Relaxed structures from a DFT study of the Mo vacancy at the ⟨100⟩ edge dislocation in Mo (Im-3m)

They can include metastable forms and reference structures, such as a clean host or a free molecule. Learned potentials proposed many of the starting structures, and made any amorphous part.

The defect in the dipole's cell (Mo587), relaxed in PBEsol with the first 380 atoms held:
587
Lattice="33.1361 0 0 0.0801 30.9729 2.2131 0 0 8.8525" pbc="T T T"
Mo 2.434 0.115 2.214
Mo 15.677 0.063 2.215
Mo 5.752 0.269 2.214
Mo 12.323 0.321 2.215
Mo 9.05 0.395 2.215
Mo 23.997 1.814 2.214
Mo 20.755 1.873 2.214
Mo 27.247 1.895 2.215
Mo 30.522 2.029 2.214
Mo 17.471 2.063 2.214
Mo 0.67 2.172 2.214
Mo 3.99 2.324 2.214
Mo 14.122 2.3 2.215
Mo 7.349 2.524 2.214
Mo 10.694 2.629 2.215
Mo 22.416 4.029 2.215
Mo 25.617 4.036 2.215
Mo 19.206 4.133 2.215
Mo 28.83 4.128 2.214
Mo 15.973 4.303 2.215
Mo 32.056 4.253 2.214
Mo 2.166 4.386 2.214
Mo 5.458 4.538 2.214
Mo 12.685 4.525 2.216
Mo 8.857 4.796 2.215
Mo 24.039 6.228 2.215
Mo 20.884 6.273 2.215
Mo 27.196 6.273 2.215
Mo 17.724 6.394 2.215
Mo 30.359 6.372 2.214
Mo 0.39 6.494 2.215
Mo 3.573 6.622 2.215
Mo 11.289 6.626 2.218
Mo 14.548 6.554 2.215
Mo 6.757 6.777 2.215
Mo 19.416 8.543 2.215
Mo 22.511 8.459 2.215
Mo 25.614 8.457 2.215
Mo 28.721 8.528 2.214
Mo 31.82 8.642 2.214
Mo 16.344 8.687 2.215
Mo 1.76 8.773 2.214
Mo 13.34 8.846 2.216
Mo 4.787 8.926 2.214
Mo 7.712 9.121 2.216
Mo 10.466 9.086 2.216
Mo 21.018 10.728 2.215
Mo 24.078 10.677 2.214
Mo 27.144 10.715 2.214
Mo 30.202 10.817 2.214
Mo 17.98 10.856 2.215
Mo 0.104 10.951 2.214
Mo 14.979 11.032 2.215
Mo 3.113 11.105 2.214
Mo 12.019 11.245 2.215
Mo 6.087 11.284 2.215
Mo 9.059 11.44 2.216
Mo 31.664 13.139 2.214
Mo 16.539 13.212 2.215
Mo 1.531 13.295 2.214
Mo 13.554 13.409 2.215
Mo 4.524 13.46 2.214
Mo 7.526 13.598 2.215
Mo 10.556 13.59 2.215
Mo 33.128 15.487 2.214
Mo 2.993 15.645 2.214
Mo 6.005 15.781 2.215
Mo 9.036 15.83 2.215
Mo 12.066 15.757 2.214
Mo 1.456 17.835 2.215
Mo 13.58 17.935 2.214
Mo 4.477 17.969 2.215
Mo 10.555 18.044 2.214
Mo 7.514 18.054 2.215
Mo 2.918 20.157 2.215
Mo 12.102 20.246 2.214
Mo 5.977 20.26 2.215
Mo 9.043 20.297 2.214
Mo 4.4 22.446 2.214
Mo 7.506 22.517 2.214
Mo 10.61 22.515 2.213
Mo 2.761 24.602 2.214
Mo 5.925 24.702 2.214
Mo 9.081 24.747 2.214
Mo 12.236 24.702 2.214
Mo 1.064 26.721 2.214
Mo 4.29 26.847 2.214
Mo 13.915 26.841 2.214
Mo 7.504 26.938 2.214
Mo 10.705 26.945 2.214
Mo 32.45 28.802 2.214
Mo 2.599 28.945 2.214
Mo 15.65 28.911 2.214
Mo 5.874 29.08 2.214
Mo 12.366 29.101 2.214
Mo 9.124 29.161 2.214
Mo 17.444 30.911 2.214
Mo 30.687 30.859 2.214
Mo 0.778 0.038 4.427
Mo 4.091 0.192 4.427
Mo 13.983 0.196 4.428
Mo 7.407 0.346 4.428
Mo 10.68 0.395 4.428
Mo 22.375 1.824 4.427
Mo 25.617 1.842 4.427
Mo 19.115 1.961 4.427
Mo 28.881 1.958 4.428
Mo 32.161 2.1 4.427
Mo 2.322 2.247 4.427
Mo 15.801 2.174 4.428
Mo 5.661 2.414 4.427
Mo 12.339 2.514 4.428
Mo 9 2.595 4.428
Mo 24.013 4.018 4.428
Mo 20.811 4.069 4.428
Mo 27.222 4.077 4.428
Mo 17.583 4.215 4.428
Mo 30.44 4.188 4.428
Mo 0.538 4.319 4.428
Mo 14.342 4.405 4.428
Mo 3.791 4.456 4.427
Mo 7.144 4.661 4.428
Mo 10.455 4.899 4.429
Mo 22.459 6.238 4.428
Mo 25.615 6.241 4.428
Mo 19.301 6.326 4.428
Mo 28.774 6.317 4.427
Mo 31.938 6.432 4.428
Mo 16.128 6.475 4.428
Mo 1.97 6.557 4.427
Mo 12.932 6.615 4.43
Mo 5.148 6.69 4.428
Mo 8.415 6.878 4.427
Mo 24.06 8.447 4.428
Mo 20.96 8.493 4.428
Mo 27.167 8.486 4.428
Mo 17.872 8.609 4.428
Mo 30.271 8.582 4.427
Mo 0.225 8.705 4.427
Mo 3.281 8.844 4.428
Mo 14.824 8.769 4.429
Mo 11.86 8.926 4.429
Mo 6.259 9.002 4.428
Mo 9.098 9.301 4.43
Mo 22.546 10.692 4.428
Mo 25.611 10.685 4.427
Mo 19.496 10.786 4.428
Mo 28.675 10.76 4.427
Mo 16.474 10.94 4.428
Mo 31.725 10.88 4.427
Mo 1.613 11.026 4.427
Mo 13.495 11.123 4.428
Mo 4.602 11.191 4.428
Mo 7.555 11.398 4.428
Mo 10.557 11.389 4.429
Mo 0.031 13.216 4.427
Mo 15.046 13.31 4.428
Mo 3.028 13.378 4.427
Mo 6.022 13.54 4.428
Mo 12.062 13.508 4.428
Mo 9.043 13.622 4.428
Mo 1.492 15.567 4.427
Mo 4.498 15.715 4.428
Mo 13.567 15.676 4.427
Mo 7.518 15.821 4.428
Mo 10.553 15.811 4.428
Mo 2.965 17.906 4.428
Mo 5.994 18.022 4.428
Mo 12.071 18.002 4.427
Mo 9.035 18.062 4.428
Mo 4.446 20.214 4.428
Mo 7.51 20.289 4.427
Mo 10.575 20.283 4.427
Mo 2.85 22.392 4.428
Mo 5.954 22.488 4.427
Mo 9.06 22.527 4.427
Mo 12.161 22.481 4.427
Mo 4.346 24.657 4.427
Mo 7.506 24.734 4.427
Mo 10.661 24.736 4.427
Mo 2.68 26.786 4.427
Mo 5.898 26.898 4.427
Mo 12.31 26.905 4.427
Mo 9.107 26.956 4.427
Mo 0.96 28.874 4.427
Mo 4.24 29.016 4.427
Mo 14.005 29.014 4.428
Mo 7.503 29.132 4.427
Mo 10.745 29.151 4.428
Mo 32.342 30.936 4.427
Mo 2.434 0.115 6.641
Mo 15.677 0.063 6.641
Mo 5.753 0.269 6.64
Mo 12.323 0.321 6.641
Mo 9.05 0.395 6.641
Mo 23.997 1.814 6.641
Mo 20.755 1.873 6.64
Mo 27.247 1.895 6.641
Mo 30.522 2.029 6.641
Mo 17.471 2.063 6.641
Mo 0.67 2.172 6.641
Mo 3.99 2.324 6.64
Mo 14.122 2.3 6.641
Mo 7.349 2.524 6.641
Mo 10.694 2.629 6.641
Mo 22.416 4.029 6.641
Mo 25.617 4.036 6.641
Mo 19.206 4.133 6.641
Mo 28.83 4.128 6.641
Mo 15.973 4.303 6.641
Mo 32.056 4.253 6.641
Mo 2.166 4.386 6.641
Mo 5.458 4.538 6.64
Mo 12.685 4.525 6.642
Mo 8.857 4.797 6.641
Mo 24.039 6.228 6.641
Mo 20.884 6.273 6.641
Mo 27.196 6.273 6.641
Mo 17.724 6.394 6.641
Mo 30.359 6.372 6.64
Mo 0.39 6.494 6.641
Mo 3.573 6.622 6.641
Mo 11.289 6.626 6.643
Mo 14.548 6.554 6.642
Mo 6.757 6.777 6.641
Mo 19.416 8.543 6.641
Mo 22.511 8.459 6.641
Mo 25.614 8.457 6.641
Mo 28.721 8.528 6.641
Mo 31.82 8.642 6.64
Mo 16.344 8.687 6.642
Mo 1.76 8.773 6.64
Mo 13.34 8.846 6.643
Mo 4.787 8.926 6.641
Mo 7.712 9.121 6.642
Mo 10.466 9.086 6.643
Mo 21.018 10.728 6.641
Mo 24.078 10.677 6.641
Mo 27.144 10.715 6.64
Mo 30.202 10.817 6.64
Mo 17.98 10.856 6.641
Mo 0.104 10.951 6.64
Mo 14.979 11.032 6.641
Mo 3.113 11.105 6.64
Mo 12.019 11.245 6.641
Mo 6.087 11.284 6.641
Mo 9.059 11.44 6.642
Mo 31.664 13.139 6.64
Mo 16.539 13.212 6.641
Mo 1.531 13.295 6.64
Mo 13.554 13.409 6.641
Mo 4.524 13.46 6.64
Mo 7.526 13.598 6.641
Mo 10.556 13.59 6.641
Mo 33.128 15.487 6.64
Mo 2.993 15.645 6.641
Mo 6.005 15.781 6.641
Mo 9.036 15.83 6.641
Mo 12.066 15.757 6.641
Mo 1.456 17.835 6.641
Mo 13.58 17.935 6.64
Mo 4.477 17.969 6.641
Mo 10.555 18.044 6.64
Mo 7.514 18.054 6.641
Mo 2.918 20.157 6.641
Mo 12.102 20.246 6.64
Mo 5.977 20.26 6.641
Mo 9.043 20.297 6.64
Mo 4.4 22.446 6.641
Mo 7.506 22.517 6.64
Mo 10.61 22.515 6.64
Mo 2.761 24.602 6.641
Mo 5.925 24.702 6.64
Mo 9.081 24.747 6.64
Mo 12.236 24.702 6.64
Mo 1.064 26.721 6.64
Mo 4.29 26.847 6.64
Mo 13.915 26.841 6.64
Mo 7.504 26.938 6.64
Mo 10.705 26.945 6.64
Mo 32.45 28.802 6.641
Mo 2.599 28.945 6.64
Mo 15.65 28.911 6.64
Mo 5.874 29.08 6.64
Mo 12.366 29.101 6.641
Mo 9.124 29.161 6.64
Mo 17.444 30.911 6.64
Mo 30.687 30.859 6.641
Mo 0.778 0.038 8.854
Mo 4.091 0.192 8.854
Mo 13.983 0.196 8.854
Mo 7.407 0.346 8.854
Mo 10.68 0.395 8.855
Mo 22.375 1.824 8.854
Mo 25.617 1.842 8.854
Mo 19.115 1.961 8.854
Mo 28.881 1.958 8.855
Mo 32.161 2.1 8.854
Mo 2.322 2.247 8.854
Mo 15.801 2.174 8.855
Mo 5.661 2.414 8.854
Mo 12.339 2.514 8.855
Mo 9 2.595 8.855
Mo 24.013 4.018 8.855
Mo 20.811 4.069 8.854
Mo 27.222 4.077 8.854
Mo 17.583 4.215 8.854
Mo 30.44 4.188 8.854
Mo 0.538 4.319 8.854
Mo 14.341 4.405 8.855
Mo 3.791 4.456 8.854
Mo 7.144 4.661 8.855
Mo 10.456 4.897 8.856
Mo 22.459 6.238 8.855
Mo 25.615 6.241 8.855
Mo 19.301 6.326 8.855
Mo 28.774 6.317 8.854
Mo 31.938 6.432 8.855
Mo 16.128 6.475 8.855
Mo 1.97 6.557 8.854
Mo 12.932 6.615 8.857
Mo 5.148 6.69 8.855
Mo 8.415 6.878 8.854
Mo 24.06 8.447 8.855
Mo 20.96 8.493 8.855
Mo 27.167 8.486 8.854
Mo 17.872 8.609 8.855
Mo 30.271 8.582 8.854
Mo 0.225 8.705 8.854
Mo 3.281 8.844 8.854
Mo 14.824 8.769 8.856
Mo 11.86 8.926 8.856
Mo 6.259 9.002 8.855
Mo 9.098 9.301 8.856
Mo 22.546 10.692 8.854
Mo 25.611 10.685 8.854
Mo 19.496 10.786 8.855
Mo 28.675 10.76 8.854
Mo 16.474 10.94 8.855
Mo 31.725 10.88 8.854
Mo 1.613 11.026 8.854
Mo 13.495 11.123 8.855
Mo 4.602 11.192 8.854
Mo 7.555 11.398 8.854
Mo 10.557 11.389 8.855
Mo 0.031 13.216 8.854
Mo 15.046 13.31 8.855
Mo 3.028 13.378 8.854
Mo 6.022 13.54 8.855
Mo 12.062 13.508 8.855
Mo 9.043 13.622 8.855
Mo 1.492 15.567 8.854
Mo 4.498 15.715 8.855
Mo 13.567 15.676 8.854
Mo 7.518 15.821 8.855
Mo 10.553 15.811 8.854
Mo 2.965 17.906 8.854
Mo 5.994 18.022 8.855
Mo 12.071 18.002 8.854
Mo 9.035 18.062 8.854
Mo 4.446 20.214 8.854
Mo 7.51 20.289 8.854
Mo 10.575 20.283 8.854
Mo 2.85 22.392 8.854
Mo 5.954 22.488 8.854
Mo 9.06 22.527 8.854
Mo 12.161 22.481 8.854
Mo 4.346 24.657 8.854
Mo 7.506 24.734 8.854
Mo 10.661 24.736 8.853
Mo 2.68 26.786 8.854
Mo 5.898 26.898 8.854
Mo 12.31 26.905 8.854
Mo 9.107 26.956 8.854
Mo 0.96 28.874 8.854
Mo 4.24 29.016 8.854
Mo 14.005 29.014 8.854
Mo 7.503 29.132 8.854
Mo 10.745 29.151 8.854
Mo 32.342 30.936 8.854
Mo 22.802 21.975 2.1
Mo 22.564 12.937 2.213
Mo 25.606 12.924 2.212
Mo 19.541 13.049 2.215
Mo 28.643 13.006 2.215
Mo 24.083 15.149 2.213
Mo 21.057 15.238 2.209
Mo 27.115 15.198 2.209
Mo 30.127 15.333 2.214
Mo 18.06 15.407 2.213
Mo 15.07 15.588 2.214
Mo 22.571 17.407 2.209
Mo 25.593 17.375 2.214
Mo 28.589 17.521 2.212
Mo 19.588 17.597 2.212
Mo 31.584 17.683 2.214
Mo 16.596 17.776 2.213
Mo 24.071 19.541 2.202
Mo 27.023 19.688 2.212
Mo 21.149 19.785 2.204
Mo 29.992 19.875 2.213
Mo 18.18 19.962 2.211
Mo 33.007 20.027 2.215
Mo 15.159 20.123 2.214
Mo 25.354 21.827 2.153
Mo 28.281 22.049 2.205
Mo 19.879 22.148 2.204
Mo 31.334 22.202 2.212
Mo 1.291 22.333 2.214
Mo 16.818 22.289 2.211
Mo 13.719 22.428 2.213
Mo 26.3 24.167 2.206
Mo 29.518 24.344 2.213
Mo 18.589 24.42 2.218
Mo 21.851 24.371 2.183
Mo 32.717 24.478 2.214
Mo 15.406 24.573 2.213
Mo 24.28 26.132 2.193
Mo 27.63 26.406 2.21
Mo 20.422 26.465 2.212
Mo 30.94 26.581 2.212
Mo 17.146 26.667 2.213
Mo 22.431 28.326 2.207
Mo 25.77 28.431 2.204
Mo 29.116 28.636 2.213
Mo 18.99 28.677 2.213
Mo 24.073 30.569 2.214
Mo 20.8 30.65 2.213
Mo 27.365 30.696 2.213
Mo 24.084 12.915 4.427
Mo 21.049 12.982 4.428
Mo 27.126 12.955 4.427
Mo 18.037 13.126 4.428
Mo 30.156 13.068 4.427
Mo 22.566 15.175 4.427
Mo 25.602 15.155 4.427
Mo 19.557 15.317 4.427
Mo 28.622 15.262 4.427
Mo 31.628 15.409 4.428
Mo 16.565 15.497 4.427
Mo 24.08 17.356 4.427
Mo 27.099 17.43 4.427
Mo 21.069 17.485 4.426
Mo 30.088 17.602 4.428
Mo 18.093 17.687 4.427
Mo 33.086 17.761 4.428
Mo 15.094 17.863 4.427
Mo 22.576 19.594 4.426
Mo 25.565 19.566 4.428
Mo 28.504 19.789 4.428
Mo 19.669 19.887 4.426
Mo 16.673 20.043 4.427
Mo 31.496 19.953 4.428
Mo 1.391 20.095 4.428
Mo 13.635 20.19 4.427
Mo 24.025 21.646 4.425
Mo 26.82 21.969 4.428
Mo 21.346 22.097 4.425
Mo 29.806 22.129 4.428
Mo 18.35 22.211 4.426
Mo 32.878 22.27 4.428
Mo 15.273 22.363 4.426
Mo 24.667 24.09 4.428
Mo 27.932 24.269 4.427
Mo 20.197 24.374 4.425
Mo 31.123 24.413 4.428
Mo 1.172 24.541 4.427
Mo 17.003 24.495 4.427
Mo 13.824 24.643 4.427
Mo 22.675 26.047 4.427
Mo 25.969 26.3 4.428
Mo 29.305 26.505 4.428
Mo 18.771 26.574 4.426
Mo 32.572 26.651 4.427
Mo 15.538 26.755 4.427
Mo 24.123 28.357 4.427
Mo 20.784 28.457 4.427
Mo 27.453 28.545 4.428
Mo 30.788 28.72 4.428
Mo 17.315 28.8 4.427
Mo 22.444 30.568 4.427
Mo 25.714 30.617 4.427
Mo 19.14 30.777 4.427
Mo 29.026 30.775 4.428
Mo 22.564 12.937 6.642
Mo 25.606 12.924 6.642
Mo 19.541 13.049 6.641
Mo 28.643 13.007 6.639
Mo 24.083 15.149 6.641
Mo 21.057 15.238 6.645
Mo 27.115 15.198 6.645
Mo 30.127 15.333 6.641
Mo 18.06 15.407 6.641
Mo 15.07 15.589 6.64
Mo 22.571 17.407 6.645
Mo 25.592 17.374 6.641
Mo 28.588 17.521 6.644
Mo 19.587 17.597 6.642
Mo 31.584 17.683 6.641
Mo 16.596 17.776 6.641
Mo 27.023 19.688 6.642
Mo 21.149 19.784 6.649
Mo 29.992 19.875 6.643
Mo 18.18 19.962 6.641
Mo 33.008 20.027 6.642
Mo 15.159 20.123 6.64
Mo 28.281 22.049 6.65
Mo 19.878 22.148 6.646
Mo 31.334 22.202 6.644
Mo 1.291 22.333 6.641
Mo 16.818 22.289 6.641
Mo 13.719 22.428 6.641
Mo 26.301 24.167 6.649
Mo 29.517 24.344 6.642
Mo 18.589 24.42 6.634
Mo 32.716 24.478 6.64
Mo 15.406 24.573 6.64
Mo 27.63 26.406 6.645
Mo 20.422 26.464 6.639
Mo 30.94 26.581 6.644
Mo 17.146 26.667 6.641
Mo 22.431 28.325 6.648
Mo 29.116 28.636 6.643
Mo 18.989 28.677 6.641
Mo 24.073 30.569 6.641
Mo 20.801 30.65 6.64
Mo 27.365 30.696 6.643
Mo 24.071 19.541 6.651
Mo 25.353 21.828 6.703
Mo 22.8 21.973 6.747
Mo 21.851 24.372 6.665
Mo 24.281 26.132 6.662
Mo 25.77 28.431 6.651
Mo 24.084 12.918 8.853
Mo 21.049 12.982 8.854
Mo 27.127 12.954 8.853
Mo 18.038 13.129 8.854
Mo 30.156 13.07 8.853
Mo 22.568 15.181 8.853
Mo 25.601 15.161 8.853
Mo 19.56 15.319 8.854
Mo 28.622 15.26 8.853
Mo 31.629 15.409 8.854
Mo 16.564 15.497 8.854
Mo 24.078 17.368 8.853
Mo 21.089 17.522 8.853
Mo 27.082 17.454 8.853
Mo 30.081 17.6 8.854
Mo 18.098 17.685 8.853
Mo 33.083 17.762 8.854
Mo 15.097 17.863 8.853
Mo 25.524 19.632 8.853
Mo 22.631 19.721 8.853
Mo 28.496 19.788 8.854
Mo 19.678 19.885 8.852
Mo 16.679 20.045 8.853
Mo 31.491 19.954 8.854
Mo 1.39 20.095 8.854
Mo 13.637 20.189 8.853
Mo 26.732 21.964 8.854
Mo 21.444 22.127 8.851
Mo 29.787 22.125 8.854
Mo 18.372 22.214 8.852
Mo 32.876 22.27 8.854
Mo 15.275 22.362 8.853
Mo 24.31 23.78 8.855
Mo 27.924 24.263 8.854
Mo 20.177 24.374 8.851
Mo 31.121 24.411 8.854
Mo 1.173 24.541 8.853
Mo 16.997 24.494 8.853
Mo 13.823 24.643 8.853
Mo 22.692 25.972 8.852
Mo 25.895 26.224 8.854
Mo 29.292 26.501 8.854
Mo 18.77 26.57 8.853
Mo 32.568 26.651 8.853
Mo 15.539 26.756 8.853
Mo 24.124 28.362 8.853
Mo 20.78 28.462 8.853
Mo 27.435 28.53 8.854
Mo 30.787 28.721 8.854
Mo 17.312 28.802 8.853
Mo 22.445 30.568 8.853
Mo 25.714 30.62 8.854
Mo 19.139 30.778 8.853
Mo 29.024 30.774 8.854
